Relaxed surfaces of NaRhP2O7 (P21/c)

Miller indices refer to the conventional cell with roughly a = 7.3 Å, b = 7.9 Å, c = 9.6 Å, beta = 111.9°. A slab's termination, or an adsorbate's site, needn't be the most stable one. Unless it was free, the lattice is the bulk crystal's, which may come from another functional.

A (100) slab with H added as an adsorbate (1 H, 8 Na, 56 O, 16 P and 8 Rh atoms, net moment 1 μB), relaxed in RPBE with the first 64 atoms held:
89
Lattice="8.173 0 0 0 9.6723 0 0 0 28.2968" pbc="T T F"
O 0.717 1.763 6.119
O 3.369 6.599 6.119
O 3.178 2.081 6.994
O 0.908 6.917 6.994
P 1.642 2.409 7.096
Na 4.015 4.598 7.124
P 2.444 7.245 7.096
Na 0.072 9.434 7.124
O 1.615 3.964 7.254
O 2.472 8.8 7.254
Rh 4.068 0.378 7.732
Rh 0.019 5.214 7.732
O 7.006 3.573 8.005
O 5.253 8.409 8.005
O 5.735 1.482 8.115
O 6.524 6.318 8.115
O 1.19 1.722 8.582
O 2.897 6.558 8.582
P 6.04 2.78 8.891
P 6.219 7.616 8.891
O 4.786 3.602 9.297
O 7.473 8.438 9.297
O 3.322 0.625 9.563
O 0.764 5.461 9.563
P 2.03 1.459 9.918
P 2.056 6.295 9.918
O 6.883 2.397 10.245
O 5.377 7.233 10.245
O 2.329 2.801 10.618
O 1.757 7.637 10.618
O 1.154 0.663 10.89
O 2.932 5.499 10.89
Rh 4.024 3.808 11.204
Rh 0.062 8.645 11.204
Na 0.228 4.19 11.505
Na 3.858 9.026 11.505
O 6.546 0.152 11.601
O 5.714 4.988 11.601
P 6.45 1.689 11.671
P 5.809 6.525 11.671
O 4.941 2.027 11.88
O 7.318 6.863 11.88
O 7.412 2.404 12.625
O 4.847 7.24 12.625
O 3.326 3.873 13.171
O 0.761 8.709 13.171
O 0.855 4.25 13.917
O 3.232 9.086 13.917
P 2.364 4.588 14.126
P 1.723 9.424 14.126
O 1.627 1.289 14.196
O 2.459 6.125 14.196
Na 4.315 2.088 14.292
Na 7.945 6.924 14.292
Rh 8.111 2.469 14.593
Rh 4.149 7.305 14.593
O 7.019 0.778 14.907
O 5.241 5.614 14.907
O 6.416 3.477 15.179
O 5.844 8.313 15.179
O 2.796 3.88 15.551
O 1.29 8.716 15.551
P 6.117 4.818 15.879
P 6.143 9.654 15.879
O 4.863 0.81 16.209
O 7.372 5.628 16.254
O 0.705 2.707 16.52
O 3.387 7.548 16.506
P 1.945 3.554 16.923
P 2.123 8.353 16.909
O 5.266 4.509 17.242
O 6.968 9.375 17.236
O 2.394 0.005 17.666
O 1.661 4.85 17.693
O 1.185 7.58 17.827
O 2.9 2.763 17.854
Rh 4.069 1.062 18.103
Rh 8.167 5.975 18.191
Na 0.356 1.29 18.46
O 5.722 2.279 18.582
P 5.761 3.799 18.639
Na 4.202 6.675 18.554
O 6.545 7.178 18.646
P 6.501 8.735 18.743
O 4.964 9.031 18.841
O 7.114 4.343 19.052
H 3.754 3.913 19.34
O 4.586 4.378 19.599
O 7.427 9.406 19.706

A (100) slab with H added as an adsorbate (1 H, 8 Na, 56 O, 16 P and 8 Rh atoms, net moment 1 μB), relaxed in RPBE with the first 64 atoms held:
89
Lattice="8.173 0 0 0 9.6723 0 0 0 28.2968" pbc="T T F"
O 0.717 1.763 6.119
O 3.369 6.599 6.119
O 3.178 2.081 6.994
O 0.908 6.917 6.994
P 1.642 2.409 7.096
Na 4.015 4.598 7.124
P 2.444 7.245 7.096
Na 0.072 9.434 7.124
O 1.615 3.964 7.254
O 2.472 8.8 7.254
Rh 4.068 0.378 7.732
Rh 0.019 5.214 7.732
O 7.006 3.573 8.005
O 5.253 8.409 8.005
O 5.735 1.482 8.115
O 6.524 6.318 8.115
O 1.19 1.722 8.582
O 2.897 6.558 8.582
P 6.04 2.78 8.891
P 6.219 7.616 8.891
O 4.786 3.602 9.297
O 7.473 8.438 9.297
O 3.322 0.625 9.563
O 0.764 5.461 9.563
P 2.03 1.459 9.918
P 2.056 6.295 9.918
O 6.883 2.397 10.245
O 5.377 7.233 10.245
O 2.329 2.801 10.618
O 1.757 7.637 10.618
O 1.154 0.663 10.89
O 2.932 5.499 10.89
Rh 4.024 3.808 11.204
Rh 0.062 8.645 11.204
Na 0.228 4.19 11.505
Na 3.858 9.026 11.505
O 6.546 0.152 11.601
O 5.714 4.988 11.601
P 6.45 1.689 11.671
P 5.809 6.525 11.671
O 4.941 2.027 11.88
O 7.318 6.863 11.88
O 7.412 2.404 12.625
O 4.847 7.24 12.625
O 3.326 3.873 13.171
O 0.761 8.709 13.171
O 0.855 4.25 13.917
O 3.232 9.086 13.917
P 2.364 4.588 14.126
P 1.723 9.424 14.126
O 1.627 1.289 14.196
O 2.459 6.125 14.196
Na 4.315 2.088 14.292
Na 7.945 6.924 14.292
Rh 8.111 2.469 14.593
Rh 4.149 7.305 14.593
O 7.019 0.778 14.907
O 5.241 5.614 14.907
O 6.416 3.477 15.179
O 5.844 8.313 15.179
O 2.796 3.88 15.551
O 1.29 8.716 15.551
P 6.117 4.818 15.879
P 6.143 9.654 15.879
O 4.87 0.818 16.223
O 7.366 5.632 16.25
O 0.694 2.72 16.513
O 3.387 7.549 16.5
P 1.954 3.542 16.92
P 2.126 8.358 16.906
O 6.971 9.37 17.233
O 5.276 4.503 17.277
O 2.4 0.013 17.652
O 1.7 4.854 17.675
O 2.892 2.726 17.824
O 1.195 7.593 17.837
Rh 4.063 1.064 18.105
Rh 0.046 5.959 18.179
Na 0.367 1.299 18.446
Na 4.194 6.638 18.491
P 5.847 3.797 18.628
O 5.679 2.289 18.67
O 6.573 7.169 18.656
P 6.506 8.725 18.743
O 4.967 9.019 18.835
O 7.285 4.204 18.918
O 4.805 4.546 19.643
O 7.422 9.416 19.705
H 4.959 4.273 20.563

A (100) slab with H added as an adsorbate (1 H, 8 Na, 56 O, 16 P and 8 Rh atoms, net moment 1 μB), relaxed in RPBE with the first 64 atoms held:
89
Lattice="8.173 0 0 0 9.6723 0 0 0 28.2968" pbc="T T F"
O 0.717 1.763 6.119
O 3.369 6.599 6.119
O 3.178 2.081 6.994
O 0.908 6.917 6.994
P 1.642 2.409 7.096
Na 4.015 4.598 7.124
P 2.444 7.245 7.096
Na 0.072 9.434 7.124
O 1.615 3.964 7.254
O 2.472 8.8 7.254
Rh 4.068 0.378 7.732
Rh 0.019 5.214 7.732
O 7.006 3.573 8.005
O 5.253 8.409 8.005
O 5.735 1.482 8.115
O 6.524 6.318 8.115
O 1.19 1.722 8.582
O 2.897 6.558 8.582
P 6.04 2.78 8.891
P 6.219 7.616 8.891
O 4.786 3.602 9.297
O 7.473 8.438 9.297
O 3.322 0.625 9.563
O 0.764 5.461 9.563
P 2.03 1.459 9.918
P 2.056 6.295 9.918
O 6.883 2.397 10.245
O 5.377 7.233 10.245
O 2.329 2.801 10.618
O 1.757 7.637 10.618
O 1.154 0.663 10.89
O 2.932 5.499 10.89
Rh 4.024 3.808 11.204
Rh 0.062 8.645 11.204
Na 0.228 4.19 11.505
Na 3.858 9.026 11.505
O 6.546 0.152 11.601
O 5.714 4.988 11.601
P 6.45 1.689 11.671
P 5.809 6.525 11.671
O 4.941 2.027 11.88
O 7.318 6.863 11.88
O 7.412 2.404 12.625
O 4.847 7.24 12.625
O 3.326 3.873 13.171
O 0.761 8.709 13.171
O 0.855 4.25 13.917
O 3.232 9.086 13.917
P 2.364 4.588 14.126
P 1.723 9.424 14.126
O 1.627 1.289 14.196
O 2.459 6.125 14.196
Na 4.315 2.088 14.292
Na 7.945 6.924 14.292
Rh 8.111 2.469 14.593
Rh 4.149 7.305 14.593
O 7.019 0.778 14.907
O 5.241 5.614 14.907
O 6.416 3.477 15.179
O 5.844 8.313 15.179
O 2.796 3.88 15.551
O 1.29 8.716 15.551
P 6.117 4.818 15.879
P 6.143 9.654 15.879
O 4.854 0.819 16.238
O 7.385 5.603 16.219
O 0.699 2.673 16.499
O 3.403 7.523 16.493
P 1.951 3.506 16.907
P 2.138 8.33 16.904
O 5.247 4.535 17.216
O 6.987 9.385 17.213
O 1.653 4.791 17.697
O 2.449 9.63 17.678
O 2.913 2.695 17.79
O 1.198 7.509 17.776
Rh 4.109 1.072 18.065
Rh 0.037 5.914 18.262
O 5.685 2.342 18.585
O 6.622 7.184 18.639
Na 8.107 1.762 18.719
P 5.696 3.904 18.696
Na 4.137 6.565 18.715
P 6.558 8.743 18.727
O 5.014 9.045 18.812
O 7.236 4.245 18.861
O 4.78 4.557 19.68
H 0.61 6.043 19.676
O 7.473 9.442 19.676

A (100) slab (8 Na, 56 O, 16 P and 8 Rh atoms), relaxed in RPBE with the first 64 atoms held:
88
Lattice="8.173 0 0 0 9.6723 0 0 0 28.2968" pbc="T T F"
O 0.717 1.763 6.119
O 3.369 6.599 6.119
O 3.178 2.081 6.994
O 0.908 6.917 6.994
P 1.642 2.409 7.096
Na 4.015 4.598 7.124
P 2.444 7.245 7.096
Na 0.072 9.434 7.124
O 1.615 3.964 7.254
O 2.472 8.8 7.254
Rh 4.068 0.378 7.732
Rh 0.019 5.214 7.732
O 7.006 3.573 8.005
O 5.253 8.409 8.005
O 5.735 1.482 8.115
O 6.524 6.318 8.115
O 1.19 1.722 8.582
O 2.897 6.558 8.582
P 6.04 2.78 8.891
P 6.219 7.616 8.891
O 4.786 3.602 9.297
O 7.473 8.438 9.297
O 3.322 0.625 9.563
O 0.764 5.461 9.563
P 2.03 1.459 9.918
P 2.056 6.295 9.918
O 6.883 2.397 10.245
O 5.377 7.233 10.245
O 2.329 2.801 10.618
O 1.757 7.637 10.618
O 1.154 0.663 10.89
O 2.932 5.499 10.89
Rh 4.024 3.808 11.204
Rh 0.062 8.645 11.204
Na 0.228 4.19 11.505
Na 3.858 9.026 11.505
O 6.546 0.152 11.601
O 5.714 4.988 11.601
P 6.45 1.689 11.671
P 5.809 6.525 11.671
O 4.941 2.027 11.88
O 7.318 6.863 11.88
O 7.412 2.404 12.625
O 4.847 7.24 12.625
O 3.326 3.873 13.171
O 0.761 8.709 13.171
O 0.855 4.25 13.917
O 3.232 9.086 13.917
P 2.364 4.588 14.126
P 1.723 9.424 14.126
O 1.627 1.289 14.196
O 2.459 6.125 14.196
Na 4.315 2.088 14.292
Na 7.945 6.924 14.292
Rh 8.111 2.469 14.593
Rh 4.149 7.305 14.593
O 7.019 0.778 14.907
O 5.241 5.614 14.907
O 6.416 3.477 15.179
O 5.844 8.313 15.179
O 2.796 3.88 15.551
O 1.29 8.716 15.551
P 6.117 4.818 15.879
P 6.143 9.654 15.879
O 4.851 0.815 16.234
O 7.41 5.65 16.233
O 0.699 2.676 16.499
O 3.386 7.512 16.499
P 1.953 3.497 16.906
P 2.132 8.333 16.906
O 5.277 4.556 17.215
O 6.982 9.391 17.215
O 1.649 4.795 17.682
O 2.437 9.631 17.683
O 2.919 2.702 17.791
O 1.166 7.539 17.791
Rh 4.105 1.062 18.065
Rh 8.154 5.898 18.064
O 5.701 2.311 18.542
O 6.556 7.146 18.541
Na 8.105 1.672 18.669
P 5.728 3.867 18.702
Na 4.151 6.513 18.667
P 6.53 8.701 18.7
O 7.264 4.197 18.806
O 4.995 9.032 18.804
O 4.802 4.514 19.678
O 7.456 9.345 19.678
